Relaxed structures: F-43m InSb(100) on Aea2 Si2CN4(100)

6 cells of InSb(100) on 4 of Si2CN4(100), with [011] along [001]; the film is strained by +4.8% and +0.7% in the plane and −3.1% along its normal. The learned potential PET-MAD placed the film on the substrate, for up to three pairs of terminations. DFT then relaxed up to 6 Å on each side of the interface, with the rest of the substrate held and the rest of the film rigid, and the same atoms of each slab alone.

The strained slab of F-43m InSb(100) alone (42 In and 42 Sb atoms), relaxed in r2SCAN+rVV10:
84
Lattice="9.6703 0 0 4.8351 13.9368 0 0 0 33.6" pbc="T T F"
In 2.178 0.651 7.137
In 7.013 5.296 7.136
In 11.849 9.941 7.137
Sb 4.891 0.651 7.163
Sb 9.135 0.65 7.162
Sb 4.3 5.296 7.161
Sb 9.726 5.296 7.161
Sb 4.891 9.942 7.162
Sb 9.135 9.941 7.162
In 4.594 2.974 8.89
In 9.43 2.974 8.89
In 4.595 7.618 8.89
In 9.43 7.619 8.89
In 4.594 12.264 8.89
In 9.43 12.264 8.89
Sb 2.176 2.972 10.464
Sb 7.012 2.976 10.464
Sb 7.011 7.617 10.464
Sb 11.847 7.622 10.464
Sb 7.012 12.267 10.464
Sb 11.847 12.263 10.464
In 2.174 0.651 12.088
In 7.009 0.651 12.088
In 2.174 5.297 12.088
In 7.009 5.297 12.088
In 7.009 9.943 12.088
In 11.844 9.943 12.088
Sb 4.591 0.651 13.63
Sb 9.426 0.651 13.63
Sb 4.591 5.297 13.63
Sb 9.426 5.297 13.63
Sb 4.591 9.943 13.63
Sb 9.426 9.943 13.63
In 4.591 2.974 15.252
In 9.427 2.974 15.252
In 4.591 7.62 15.252
In 9.427 7.62 15.252
In 4.591 12.265 15.252
In 9.427 12.265 15.252
Sb 2.174 2.974 16.794
Sb 7.009 2.974 16.794
Sb 7.009 7.62 16.794
Sb 11.844 7.62 16.794
Sb 7.009 12.265 16.794
Sb 11.844 12.265 16.794
In 2.174 0.651 18.415
In 7.009 0.651 18.415
In 2.174 5.297 18.415
In 7.009 5.297 18.415
In 7.009 9.943 18.415
In 11.844 9.943 18.415
Sb 4.591 0.651 19.957
Sb 9.426 0.651 19.957
Sb 4.591 5.297 19.957
Sb 9.426 5.297 19.957
Sb 4.591 9.943 19.957
Sb 9.426 9.943 19.957
In 4.591 2.974 21.578
In 9.427 2.974 21.578
In 4.591 7.62 21.578
In 9.427 7.62 21.578
In 4.591 12.265 21.578
In 9.427 12.265 21.578
Sb 2.16 2.978 23.1
Sb 7.024 2.978 23.103
Sb 6.995 7.624 23.1
Sb 11.86 7.624 23.103
Sb 7.025 12.27 23.103
Sb 11.831 12.27 23.1
In 2.17 0.659 24.749
In 7.013 0.655 24.749
In 2.178 5.301 24.749
In 7.005 5.304 24.749
In 7.013 9.946 24.749
In 11.84 9.95 24.749
In 9.427 2.989 26.341
In 4.592 7.634 26.341
In 9.427 12.28 26.341
Sb 9.427 0.301 26.372
Sb 4.593 1.032 26.364
Sb 4.591 4.946 26.372
Sb 9.428 5.678 26.364
Sb 9.427 9.592 26.372
Sb 4.593 10.323 26.364

The interface (28 C, 42 In, 112 N, 42 Sb and 56 Si atoms), relaxed in r2SCAN+rVV10:
280
Lattice="9.6703 0 0 4.8351 13.9368 0 0 0 56" pbc="T T F"
N 4.102 2.68 7.494
N 8.937 2.68 7.494
N 6.52 9.649 7.494
N 11.355 9.649 7.494
N 1.886 0.836 7.919
N 6.722 0.836 7.919
C 4.548 6.603 7.95
C 9.383 6.603 7.95
N 4.304 7.804 7.919
N 9.139 7.804 7.919
C 6.965 13.571 7.95
C 11.8 13.571 7.95
Si 2.612 2.332 7.987
Si 7.447 2.332 7.987
N 4.683 5.425 7.98
N 9.518 5.425 7.98
Si 5.03 9.3 7.987
Si 9.865 9.3 7.987
N 7.101 12.393 7.98
N 11.936 12.393 7.98
Si 4.814 3.79 8.51
Si 9.649 3.79 8.51
Si 7.231 10.758 8.51
Si 12.066 10.758 8.51
N 1.663 3.497 8.786
N 6.498 3.497 8.786
N 4.08 10.465 8.786
N 8.915 10.465 8.786
N 4.098 3.741 10.125
N 8.933 3.741 10.125
N 6.515 10.709 10.125
N 11.35 10.709 10.125
Si 2.419 4.102 10.244
Si 7.254 4.102 10.244
Si 4.836 11.07 10.244
Si 9.671 11.07 10.244
N 2.147 5.763 10.427
N 6.982 5.763 10.427
N 4.565 12.732 10.427
N 9.4 12.732 10.427
C 7.036 6.93 10.727
C 11.871 6.93 10.727
C 9.453 13.898 10.727
C 14.289 13.898 10.727
N 4.607 1.131 11.013
N 9.442 1.131 11.013
N 7.025 8.1 11.013
N 11.86 8.1 11.013
Si 4.839 2.788 11.353
Si 9.675 2.788 11.353
Si 7.257 9.756 11.353
Si 12.092 9.756 11.353
N 1.672 3.189 11.512
N 6.507 3.189 11.512
N 4.089 10.158 11.512
N 8.925 10.158 11.512
N 4.098 3.167 12.863
N 8.934 3.167 12.863
N 6.516 10.136 12.863
N 11.351 10.136 12.863
Si 2.423 2.816 13.018
Si 7.258 2.816 13.018
Si 4.841 9.784 13.018
Si 9.676 9.784 13.018
N 2.144 1.196 13.402
N 6.979 1.196 13.402
N 4.561 8.164 13.402
N 9.396 8.164 13.402
C 2.175 0 13.543
C 7.01 0 13.543
C 4.593 6.968 13.543
C 9.428 6.968 13.543
N 4.561 5.772 13.684
N 9.396 5.772 13.684
N 6.979 12.741 13.684
N 11.814 12.741 13.684
Si 4.841 4.153 14.069
Si 9.676 4.153 14.069
Si 7.258 11.121 14.069
Si 12.093 11.121 14.069
N 1.681 3.801 14.223
N 6.516 3.801 14.223
N 4.098 10.769 14.223
N 8.934 10.769 14.223
N 4.098 3.801 15.587
N 8.934 3.801 15.587
N 6.516 10.769 15.587
N 11.351 10.769 15.587
Si 2.423 4.153 15.741
Si 7.258 4.153 15.741
Si 4.841 11.121 15.741
Si 9.676 11.121 15.741
N 2.144 5.772 16.126
N 6.979 5.772 16.126
N 4.561 12.741 16.126
N 9.396 12.741 16.126
C 4.593 0 16.267
C 9.428 0 16.267
C 7.01 6.968 16.267
C 11.846 6.968 16.267
N 4.561 1.196 16.408
N 9.396 1.196 16.408
N 6.979 8.164 16.408
N 11.814 8.164 16.408
Si 4.841 2.816 16.792
Si 9.676 2.816 16.792
Si 7.258 9.784 16.792
Si 12.093 9.784 16.792
N 1.681 3.167 16.947
N 6.516 3.167 16.947
N 4.098 10.136 16.947
N 8.934 10.136 16.947
N 4.098 3.167 18.31
N 8.934 3.167 18.31
N 6.516 10.136 18.31
N 11.351 10.136 18.31
Si 2.423 2.816 18.464
Si 7.258 2.816 18.464
Si 4.841 9.784 18.464
Si 9.676 9.784 18.464
N 2.144 1.196 18.849
N 6.979 1.196 18.849
N 4.561 8.164 18.849
N 9.396 8.164 18.849
C 2.175 0 18.99
C 7.01 0 18.99
C 4.593 6.968 18.99
C 9.428 6.968 18.99
N 4.561 5.772 19.131
N 9.396 5.772 19.131
N 6.979 12.741 19.131
N 11.814 12.741 19.131
Si 4.841 4.153 19.516
Si 9.676 4.153 19.516
Si 7.258 11.121 19.516
Si 12.093 11.121 19.516
N 1.681 3.801 19.67
N 6.516 3.801 19.67
N 4.098 10.769 19.67
N 8.934 10.769 19.67
N 4.093 3.798 21.03
N 8.921 3.771 21.026
N 6.515 10.753 21.02
N 11.357 10.768 21.037
Si 7.245 4.132 21.205
Si 2.417 4.169 21.19
Si 4.838 11.105 21.184
Si 9.691 11.168 21.175
N 9.472 12.818 21.483
N 2.147 5.803 21.574
N 6.987 5.764 21.596
N 4.548 12.725 21.596
C 7.064 6.958 21.732
C 4.587 0.047 21.774
C 11.807 6.991 21.79
C 14.26 13.915 21.77
N 7.089 8.153 21.879
N 9.402 1.169 21.954
N 11.728 8.171 22.022
N 4.483 1.212 22.074
Si 9.68 2.805 22.238
Si 7.301 9.796 22.222
Si 4.801 2.864 22.3
Si 12.069 9.815 22.292
N 1.672 3.183 22.39
N 6.497 3.162 22.433
N 4.095 10.081 22.354
N 8.959 10.216 22.411
N 8.904 3.294 23.74
N 6.538 10.203 23.706
N 4.027 3.387 23.757
N 11.356 10.303 23.809
Si 4.874 9.864 23.872
Si 7.258 2.797 23.96
Si 2.357 3.028 24.006
Si 9.659 9.971 23.985
N 7.215 12.954 24.041
C 2.284 0.208 24.255
N 7.217 1.115 24.262
N 4.586 8.263 24.396
N 9.451 8.286 24.358
N 2.147 1.386 24.479
Si 9.807 4.446 24.613
C 4.688 7.084 24.625
C 9.303 7.124 24.566
Si 7.294 11.389 24.736
C 11.935 13.926 24.667
N 9.079 5.936 24.8
N 4.774 5.913 24.918
N 4.235 11.037 24.929
Si 4.877 4.225 24.988
N 1.639 4.106 25.074
N 8.846 10.888 25.144
Si 12.209 11.146 25.094
N 11.773 12.806 25.113
N 6.467 3.62 25.206
Sb 5.471 11.399 26.584
Sb 11.627 9.49 27.002
Sb 5.476 2.998 27.069
In 9.469 11.252 27.212
In 4.873 0.15 27.428
In 0.243 0 28.102
In 9.729 7.2 28.128
In 5.467 9.019 28.205
In 5.069 6.176 28.363
Sb 2.462 5.299 29.043
Sb 7.615 5.193 29.118
Sb 7.349 0.565 29.172
Sb 2.698 0.665 29.339
Sb 7.927 9.87 29.326
Sb 12.772 9.898 29.536
In 7.514 2.937 30.867
In 2.673 3.098 30.881
In 2.651 7.439 30.919
In 7.548 7.432 30.938
In 7.504 12.185 30.902
In 12.356 12.313 30.952
Sb 5.102 2.924 32.462
Sb 9.937 2.924 32.462
Sb 5.102 7.57 32.462
Sb 9.938 7.57 32.462
Sb 5.102 12.215 32.462
Sb 9.938 12.215 32.462
In 0.267 0.601 34.083
In 5.103 0.601 34.083
In 5.103 5.247 34.083
In 9.938 5.247 34.083
In 5.103 9.893 34.083
In 9.938 9.893 34.083
Sb 2.685 0.601 35.625
Sb 7.52 0.601 35.625
Sb 2.685 5.247 35.625
Sb 7.52 5.247 35.625
Sb 7.52 9.893 35.625
Sb 12.355 9.893 35.625
In 2.685 2.924 37.246
In 7.52 2.924 37.246
In 2.685 7.57 37.246
In 7.52 7.57 37.246
In 7.52 12.215 37.246
In 12.355 12.215 37.246
Sb 5.102 2.924 38.788
Sb 9.937 2.924 38.788
Sb 5.102 7.57 38.788
Sb 9.938 7.57 38.788
Sb 5.102 12.215 38.788
Sb 9.938 12.215 38.788
In 0.267 0.601 40.41
In 5.103 0.601 40.41
In 5.103 5.247 40.41
In 9.938 5.247 40.41
In 5.103 9.893 40.41
In 9.938 9.893 40.41
Sb 2.685 0.601 41.952
Sb 7.52 0.601 41.952
Sb 2.685 5.247 41.952
Sb 7.52 5.247 41.952
Sb 7.52 9.893 41.952
Sb 12.355 9.893 41.952
In 2.682 2.898 43.572
In 7.52 2.95 43.554
In 7.517 7.543 43.572
In 2.685 7.595 43.554
In 7.52 12.241 43.554
In 12.352 12.189 43.572
Sb 5.113 2.958 45.127
Sb 9.924 2.963 45.131
Sb 5.089 7.608 45.131
Sb 9.948 7.604 45.127
Sb 5.113 12.249 45.127
Sb 9.924 12.254 45.131
In 5.729 0.647 46.624
In 9.292 0.644 46.612
In 4.457 5.29 46.612
In 10.564 5.292 46.624
In 5.729 9.938 46.624
In 9.292 9.936 46.612
Sb 7.515 0.388 48.683
Sb 2.68 5.033 48.683
Sb 7.515 9.679 48.683

The strained slab of F-43m InSb(100) alone (42 In and 42 Sb atoms), relaxed in r2SCAN+rVV10:
84
Lattice="9.6703 0 0 4.8351 13.9368 0 0 0 36" pbc="T T F"
Sb 6.46 11.167 6.541
Sb 7.9 0.646 7.538
Sb 11.004 8.853 7.707
In 8.876 10.733 8.042
In 5.53 13.374 8.095
In 10.223 13.188 8.62
In 5.345 9.69 8.67
In 5.186 6.772 8.895
In 10.146 6.523 9.11
Sb 2.816 0.572 9.734
Sb 7.628 5.339 9.82
Sb 2.892 5.246 9.937
Sb 12.481 9.827 9.949
Sb 7.239 0.712 10.258
Sb 7.535 9.938 10.412
In 2.758 2.825 11.559
In 12.438 12.238 11.646
In 7.624 3.126 11.686
In 2.796 7.532 11.686
In 7.63 7.49 11.73
In 7.596 12.435 11.681
Sb 5.194 2.957 13.214
Sb 10.03 2.957 13.214
Sb 5.194 7.602 13.214
Sb 10.03 7.602 13.214
Sb 5.194 12.248 13.214
Sb 10.03 12.248 13.214
In 0.359 0.634 14.835
In 5.194 0.634 14.835
In 5.194 5.279 14.835
In 10.03 5.279 14.835
In 5.194 9.925 14.835
In 10.03 9.925 14.835
Sb 2.777 0.634 16.377
Sb 7.612 0.634 16.377
Sb 2.777 5.279 16.377
Sb 7.612 5.279 16.377
Sb 7.612 9.925 16.377
Sb 12.447 9.925 16.377
In 2.777 2.957 17.999
In 7.612 2.957 17.999
In 2.777 7.602 17.999
In 7.612 7.602 17.999
In 7.612 12.248 17.999
In 12.447 12.248 17.999
Sb 5.194 2.957 19.541
Sb 10.03 2.957 19.541
Sb 5.194 7.602 19.541
Sb 10.03 7.602 19.541
Sb 5.194 12.248 19.541
Sb 10.03 12.248 19.541
In 0.359 0.634 21.162
In 5.194 0.634 21.162
In 5.194 5.279 21.162
In 10.03 5.279 21.162
In 5.194 9.925 21.162
In 10.03 9.925 21.162
Sb 2.777 0.634 22.704
Sb 7.612 0.634 22.704
Sb 2.777 5.279 22.704
Sb 7.612 5.279 22.704
Sb 7.612 9.925 22.704
Sb 12.447 9.925 22.704
In 2.774 2.93 24.324
In 7.612 2.982 24.306
In 2.777 7.628 24.306
In 7.609 7.576 24.324
In 12.444 12.221 24.324
In 7.612 12.273 24.306
Sb 5.205 2.991 25.879
Sb 10.016 2.995 25.883
Sb 5.181 7.641 25.883
Sb 10.04 7.636 25.879
Sb 5.205 12.282 25.879
Sb 10.016 12.287 25.883
In 5.821 0.679 27.376
In 9.384 0.677 27.364
In 4.549 5.322 27.364
In 10.656 5.325 27.376
In 5.821 9.97 27.376
In 9.384 9.968 27.364
Sb 7.607 0.42 29.435
Sb 2.772 5.066 29.435
Sb 7.607 9.711 29.435
